Relaxed point defects in Zn2Si2AsP3 (C2)

Each is one defect in a periodic cell, named by the atoms that it adds and removes. Nearby atoms may have rearranged, and its site needn't be the most stable one. Unless it was free, the lattice is the bulk crystal's, which may come from another functional.

Zn in place of one P atom (As6P17Si12Zn13, charge -3), relaxed in r2SCAN:
48
Lattice="3.4508 -8.1354 4.8595 3.4508 8.1354 4.8595 -4.9675 0 9.6847" pbc="T T T"
Zn 1.164 1.38 3.526
Zn -0.596 0.021 4.242
As 3.368 4.141 4.858
Zn 1.556 -2.684 5.413
Zn 1.491 2.581 5.479
P -0.247 -1.321 6.139
Si 4.03 5.538 6.643
Si 3.986 -5.355 6.743
Si 3.982 0.014 6.702
P 2.151 -4.085 7.191
P 2.209 1.25 7.313
P 2.214 6.727 7.312
Si 0.412 -5.361 7.819
Si 0.396 0.03 7.837
Si 0.412 5.47 7.804
P 4.589 4.124 8.335
P 4.608 -1.349 8.407
P -1.339 1.377 8.369
Zn 2.815 -2.785 9.037
Zn -3.141 -0.011 9.082
Zn 2.829 2.704 9.051
As 0.916 -6.701 9.676
As 0.98 -1.293 9.68
As 0.96 4.16 9.691
Zn -0.881 -2.784 10.275
Zn 5.122 -0.031 10.338
Zn -0.883 2.65 10.335
P 3.232 -4.057 11.006
P -2.591 -1.345 10.961
P 3.334 1.396 10.965
Si 1.504 -5.381 11.518
Si 1.599 0.068 11.504
Si 1.503 5.477 11.568
P -0.287 -4.154 12.09
P -0.211 1.218 12.075
P -0.306 6.714 12.116
Si -2.112 -5.379 12.626
Si -2.091 5.436 12.648
Si -2.061 0.061 12.682
P 2.145 -1.31 13.213
P 2.074 4.043 13.233
Zn 0.384 -2.743 13.886
Zn 0.243 2.661 13.871
As -1.526 -6.618 14.511
As -1.471 -1.316 14.515
Zn 2.521 -0.016 15.159
P 0.788 -4.041 15.784
P 0.715 1.374 15.808

Zn in place of one P atom (As6P17Si12Zn13, charge +2, atomic moments summing to 0.6 μB), relaxed in r2SCAN:
48
Lattice="3.4508 -8.1354 4.8595 3.4508 8.1354 4.8595 -4.9675 0 9.6847" pbc="T T T"
P 1.156 -4.069 3.568
P 1.181 1.381 3.551
Zn -0.646 0.001 4.176
As 3.478 -6.648 4.896
As 3.401 4.166 4.874
Zn 1.509 -2.514 5.261
Zn 1.587 2.662 5.476
P -0.217 -1.307 6.167
Si 4.245 -5.342 6.689
Si 4.017 0.082 6.713
Si 4.007 5.471 6.724
Zn 2.208 -4.256 7.275
P 2.207 1.297 7.276
P 2.21 6.704 7.277
Si 0.401 0.082 7.839
Si 0.412 5.475 7.829
Si 0.178 -5.35 7.862
P 4.642 -1.295 8.389
P -1.348 1.405 8.392
Zn -3.102 -0.025 9.078
Zn 2.83 2.657 9.078
Zn 2.911 -2.505 9.288
As 0.956 -6.654 9.657
As 0.893 -1.277 9.681
As 1.022 4.167 9.676
Zn -0.929 -2.764 10.329
Zn -0.771 2.661 10.298
Zn 5.074 0.008 10.381
P 3.262 -4.062 10.981
P -2.676 -1.332 10.995
P 3.236 1.375 11.002
P -2.496 4.133 10.957
Si 1.5 -5.367 11.542
Si 1.478 5.489 11.548
Si 1.509 0.022 11.554
P -0.274 -4.119 12.117
P -0.275 1.27 12.116
P -0.272 6.774 12.119
Si -2.044 -5.369 12.694
Si -2.061 0.026 12.681
Si -2.025 5.495 12.692
P 2.127 -1.328 13.245
P 1.95 4.127 13.281
Zn 0.38 -2.76 13.907
Zn 0.225 2.659 13.935
As -1.449 -1.277 14.554
Zn 2.559 -0.021 15.162
P 0.799 1.404 15.844

Zn in place of one P atom (As6P17Si12Zn13, charge -2, atomic moments summing to 0.4 μB), loosely relaxed in r2SCAN:
48
Lattice="3.4508 -8.1354 4.8595 3.4508 8.1354 4.8595 -4.9675 0 9.6847" pbc="T T T"
P 1.144 -4.005 3.509
Zn 1.218 1.422 3.463
Zn -0.563 0.132 4.369
As 3.323 4.106 4.864
Zn 1.569 -2.663 5.431
Zn 1.388 2.526 5.54
P -0.223 -1.304 6.184
Si 3.983 -5.295 6.7
Si 3.998 0.041 6.712
Si 4.017 5.508 6.662
P 2.159 -4.052 7.212
P 2.216 1.262 7.347
P 2.275 6.785 7.356
Si 0.421 -5.337 7.831
Si 0.456 5.522 7.847
Si 0.407 0.045 7.886
P 4.618 -1.32 8.423
P -1.332 1.4 8.399
Zn 2.824 -2.744 9.052
Zn -3.129 -0.003 9.086
Zn 2.842 2.717 9.085
As 0.924 -6.644 9.715
As 0.984 -1.279 9.724
As 0.978 4.179 9.71
Zn -0.868 -2.789 10.289
Zn 5.134 -0.017 10.36
Zn -0.874 2.681 10.351
P -2.603 -1.37 10.949
P 3.241 -3.998 11.038
P 3.341 1.402 10.99
Si 1.608 0.081 11.541
Si 1.511 -5.336 11.568
Si 1.517 5.49 11.585
P -0.283 -4.12 12.131
P -0.211 1.233 12.084
P -0.292 6.711 12.145
Si -2.099 -5.36 12.65
Si -2.028 0.028 12.662
Si -2.092 5.45 12.672
P 2.079 4.056 13.242
P 2.172 -1.281 13.252
Zn 0.404 -2.703 13.907
Zn 0.244 2.674 13.885
As -1.513 -6.615 14.515
As -1.46 -1.299 14.53
Zn 2.552 -0.002 15.208
P 0.803 -4.005 15.793
P 0.743 1.393 15.823

Zn in place of one As atom (As5P18Si12Zn13, charge +1), loosely relaxed in r2SCAN:
48
Lattice="3.4508 -8.1354 4.8595 3.4508 8.1354 4.8595 -4.9675 0 9.6847" pbc="T T T"
P 1.195 1.413 3.72
Zn -0.628 0.033 4.279
Zn 3.412 -6.425 4.884
As 3.427 -1.27 4.866
As 3.424 4.211 4.87
Zn 1.59 -2.749 5.476
Zn 1.6 2.758 5.588
P -0.182 -1.304 6.169
Si 3.961 0.101 6.685
Si 3.98 5.514 6.725
Si 4.039 -5.417 6.885
P 2.214 -4.114 7.3
P 2.179 1.314 7.333
P 2.207 6.758 7.345
Si 0.406 -5.308 7.88
Si 0.371 0.086 7.867
Si 0.368 5.523 7.866
P -1.364 -3.986 8.401
P 4.615 -1.239 8.396
P -1.393 1.462 8.41
P 4.586 4.101 8.385
Zn -2.994 -0.14 9.002
Zn 2.809 -2.691 9.081
Zn 2.796 2.745 9.079
As 0.94 -6.658 9.711
As 0.949 -1.24 9.706
As 0.945 4.2 9.71
Zn -0.924 -2.678 10.333
Zn -0.914 2.751 10.335
Zn 4.876 -0.146 10.417
P 3.24 -3.985 11.025
P -2.734 -1.236 11.021
P 3.28 1.46 11.009
Si 1.472 -5.307 11.544
Si 1.515 0.083 11.552
Si 1.522 5.522 11.557
P -0.345 -4.116 12.118
P -0.293 1.318 12.08
P -0.317 6.753 12.082
Si -2.154 -5.431 12.548
Si -2.073 0.105 12.735
Si -2.094 5.51 12.697
P 2.069 -1.307 13.251
Zn 0.273 2.756 13.836
Zn 0.29 -2.749 13.937
Zn 2.516 0.021 15.145
P 0.694 1.408 15.702
P 0.75 -4.026 15.889

Zn in place of one As atom (As5P18Si12Zn13, charge -3), relaxed in r2SCAN:
48
Lattice="3.4508 -8.1354 4.8595 3.4508 8.1354 4.8595 -4.9675 0 9.6847" pbc="T T T"
P 1.146 -3.994 3.503
P 1.123 1.447 3.605
Zn -0.66 0.018 4.214
Zn 3.428 -6.636 4.865
As 3.418 -1.232 4.869
As 3.425 4.238 4.866
Zn 1.578 -2.749 5.481
Zn 1.612 2.721 5.514
P -0.208 -1.303 6.151
Si 3.961 -5.401 6.669
Si 4.029 0.094 6.72
Si 3.96 5.55 6.742
P 2.19 -4.09 7.322
P 2.236 1.311 7.294
P 2.136 6.768 7.267
Si 0.397 -5.325 7.835
Si 0.398 0.123 7.832
Si 0.395 5.502 7.865
P -1.369 -4.012 8.394
P 4.571 -1.306 8.415
P -1.385 1.383 8.401
Zn 2.768 -2.69 9.102
Zn -3.25 0.044 9.112
Zn 2.864 2.709 9.095
As 0.944 -6.639 9.708
As 0.941 -1.186 9.715
As 0.947 4.137 9.706
Zn -0.887 -2.694 10.327
Zn 5.137 0.052 10.3
Zn -0.967 2.71 10.328
P 3.244 -4.016 11.03
P -2.693 -1.307 11.003
P 3.267 1.389 11.028
Si 1.485 -5.334 11.59
Si 1.491 0.128 11.594
Si 1.489 5.5 11.554
P -0.303 -4.093 12.104
P -0.353 1.308 12.128
P -0.259 6.757 12.148
Si -2.073 -5.402 12.747
Si -2.148 0.093 12.701
Si -2.083 5.547 12.676
P 2.087 -1.304 13.27
Zn 0.296 -2.74 13.944
Zn 0.267 2.719 13.909
Zn 2.551 0.013 15.205
P 0.763 1.44 15.814
P 0.743 -3.998 15.909

Zn in place of one Si atom (As6P18Si11Zn13, charge -2), relaxed in r2SCAN:
48
Lattice="3.4508 -8.1354 4.8595 3.4508 8.1354 4.8595 -4.9675 0 9.6847" pbc="T T T"
P 1.174 -4.025 3.533
P 1.173 1.344 3.601
Zn -0.618 -0.005 4.215
As 3.418 4.189 4.847
Zn 1.576 -2.735 5.514
Zn 1.613 2.641 5.483
P -0.206 -1.294 6.159
Zn 4.02 -5.337 6.746
Si 4.008 0.036 6.713
Si 4.015 5.49 6.701
P 2.128 -4.108 7.289
P 2.23 1.287 7.316
P 2.214 6.731 7.265
Si 0.426 5.493 7.831
Si 0.386 -5.3 7.857
Si 0.407 0.074 7.857
P 4.592 -1.345 8.399
P -1.319 1.417 8.412
Zn 2.78 -2.752 9.046
Zn -3.145 0.024 9.057
Zn 2.867 2.698 9.097
As 0.966 -6.657 9.694
As 0.965 -1.248 9.715
As 1.021 4.184 9.692
Zn -0.892 -2.727 10.34
Zn 5.083 0.003 10.291
Zn -0.853 2.746 10.342
P 3.282 -4.037 10.999
P -2.669 -1.304 10.994
P 3.271 1.399 11.037
P -2.589 4.142 10.988
Si 1.534 -5.353 11.562
Si 1.523 0.08 11.564
Si 1.523 5.504 11.571
P -0.274 -4.139 12.13
P -0.298 1.274 12.117
P -0.253 6.753 12.125
Si -2.052 5.498 12.635
Si -2.07 -5.41 12.678
Si -2.101 0.044 12.742
P 2.134 -1.312 13.241
P 2.053 4.108 13.274
Zn 0.265 2.698 13.9
Zn 0.384 -2.748 13.952
As -1.525 -6.671 14.51
As -1.494 -1.308 14.553
Zn 2.574 0.001 15.178
P 0.754 1.393 15.808

Zn in place of one Si atom (As6P18Si11Zn13, charge -1, atomic moments summing to 0.6 μB), relaxed in r2SCAN:
48
Lattice="3.4508 -8.1354 4.8595 3.4508 8.1354 4.8595 -4.9675 0 9.6847" pbc="T T T"
P 1.156 -4.03 3.539
P 1.172 1.345 3.609
Zn -0.617 -0.008 4.224
As 3.425 -6.667 4.845
As 3.426 4.183 4.838
Zn 1.587 -2.725 5.486
Zn 1.611 2.647 5.49
P -0.197 -1.297 6.159
Zn 4.069 -5.344 6.747
Si 4.01 0.041 6.713
Si 4.005 5.477 6.701
P 2.137 -4.094 7.263
P 2.217 1.283 7.315
P 2.22 6.734 7.272
Si 0.4 -5.322 7.846
Si 0.42 5.499 7.834
Si 0.401 0.063 7.867
P 4.588 -1.349 8.397
P -1.34 1.423 8.418
Zn 2.794 -2.763 9.05
Zn -3.14 0.01 9.084
Zn 2.844 2.69 9.092
As 0.969 -6.663 9.695
As 0.961 -1.265 9.718
As 1.003 4.19 9.698
Zn -0.896 -2.738 10.335
Zn 5.071 -0.019 10.303
Zn -0.861 2.731 10.336
P 3.28 -4.035 11.007
P -2.672 -1.313 10.998
P 3.271 1.398 11.019
Si 1.524 -5.349 11.558
Si 1.524 0.078 11.557
Si 1.531 5.499 11.577
P -0.282 -4.13 12.135
P -0.303 1.281 12.109
P -0.237 6.77 12.135
Si -2.036 5.514 12.645
Si -2.077 -5.406 12.681
Si -2.1 0.043 12.733
P 2.137 -1.296 13.244
P 2.07 4.1 13.27
Zn 0.388 -2.729 13.93
Zn 0.273 2.692 13.896
As -1.492 -1.298 14.548
Zn 2.572 0.005 15.186
P 0.863 -3.951 15.832
P 0.756 1.398 15.812

Si in place of one Zn atom (As6P18Si13Zn11, charge +2), relaxed in r2SCAN:
48
Lattice="3.4508 -8.1354 4.8595 3.4508 8.1354 4.8595 -4.9675 0 9.6847" pbc="T T T"
P 1.168 -4.035 3.558
P 1.101 1.358 3.593
Si -0.662 0.01 4.22
As 3.433 4.184 4.88
Zn 1.631 -2.722 5.453
Zn 1.598 2.713 5.521
P -0.186 -1.274 6.086
Si 3.959 -5.353 6.7
Si 4.038 0.067 6.719
Si 4.057 5.488 6.736
P 2.191 -4.102 7.279
P 2.235 1.305 7.269
P 2.229 6.765 7.322
Si 0.409 -5.355 7.785
Si 0.43 0.116 7.844
Si 0.379 5.507 7.88
P -1.315 -4.017 8.374
P 4.609 -1.309 8.427
P -1.326 1.401 8.4
Zn 2.815 -2.702 9.072
Zn -3.114 -0.012 9.056
Zn 2.823 2.706 9.058
As 0.976 -6.699 9.694
As 0.955 -1.255 9.677
As 0.96 4.152 9.689
Zn -0.87 -2.73 10.311
Zn 5.045 0.025 10.332
Zn -0.894 2.691 10.343
P 3.29 -3.99 11.001
P -2.651 -1.317 10.981
P 3.242 1.393 10.986
P -2.68 4.075 11.031
Si 1.492 0.07 11.547
Si 1.492 5.48 11.527
Si 1.58 -5.34 11.586
P -0.258 -4.147 12.09
P -0.307 1.306 12.14
P -0.277 6.718 12.13
Si -2.059 -5.368 12.674
Si -2.064 0.011 12.705
Si -2.083 5.49 12.701
P 2.085 -1.317 13.246
Zn 0.342 -2.78 13.922
Zn 0.327 2.722 13.921
As -1.511 -6.681 14.535
As -1.483 -1.277 14.56
Zn 2.539 -0.064 15.186
P 0.805 1.403 15.831

Si in place of one Zn atom (As6P18Si13Zn11, charge +1, atomic moments summing to 0.4 μB), loosely relaxed in r2SCAN:
48
Lattice="3.4508 -8.1354 4.8595 3.4508 8.1354 4.8595 -4.9675 0 9.6847" pbc="T T T"
P 1.162 -4.034 3.549
P 1.101 1.456 3.501
Si -0.532 -0.022 4.244
As 3.44 -1.266 4.853
As 3.43 4.182 4.877
Zn 1.59 -2.716 5.465
Zn 1.599 2.703 5.498
P -0.257 -1.342 6.135
Si 4.012 -5.276 6.656
Si 4.02 0.05 6.717
Si 4.033 5.498 6.739
P 2.194 -4.101 7.271
P 2.212 1.288 7.264
P 2.227 6.781 7.35
Si 0.428 -5.38 7.803
Si 0.4 0.082 7.828
Si 0.392 5.518 7.884
P -1.325 -4.099 8.44
P 4.593 -1.317 8.432
P -1.331 1.398 8.405
Zn 2.805 -2.718 9.083
Zn -3.125 -0.008 9.057
Zn 2.816 2.704 9.052
As 1.044 -6.742 9.675
As 0.947 -1.252 9.679
As 0.968 4.166 9.709
Zn -0.88 -2.733 10.317
Zn 5.055 0.02 10.343
Zn -0.891 2.714 10.333
P 3.294 -4.002 11.013
P -2.665 -1.314 10.986
P 3.25 1.393 10.98
Si 1.492 0.086 11.543
Si 1.582 -5.361 11.572
Si 1.495 5.424 11.613
P -0.252 -4.152 12.087
P -0.319 1.315 12.13
P -0.275 6.696 12.146
Si -2.059 -5.367 12.672
Si -2.1 0.058 12.691
Si -2.088 5.497 12.69
P 2.103 -1.288 13.236
Zn 0.336 -2.711 13.877
Zn 0.309 2.679 13.951
As -1.512 -6.663 14.54
Zn 2.589 -0.069 15.197
P 0.796 -3.972 15.817
P 0.81 1.372 15.85
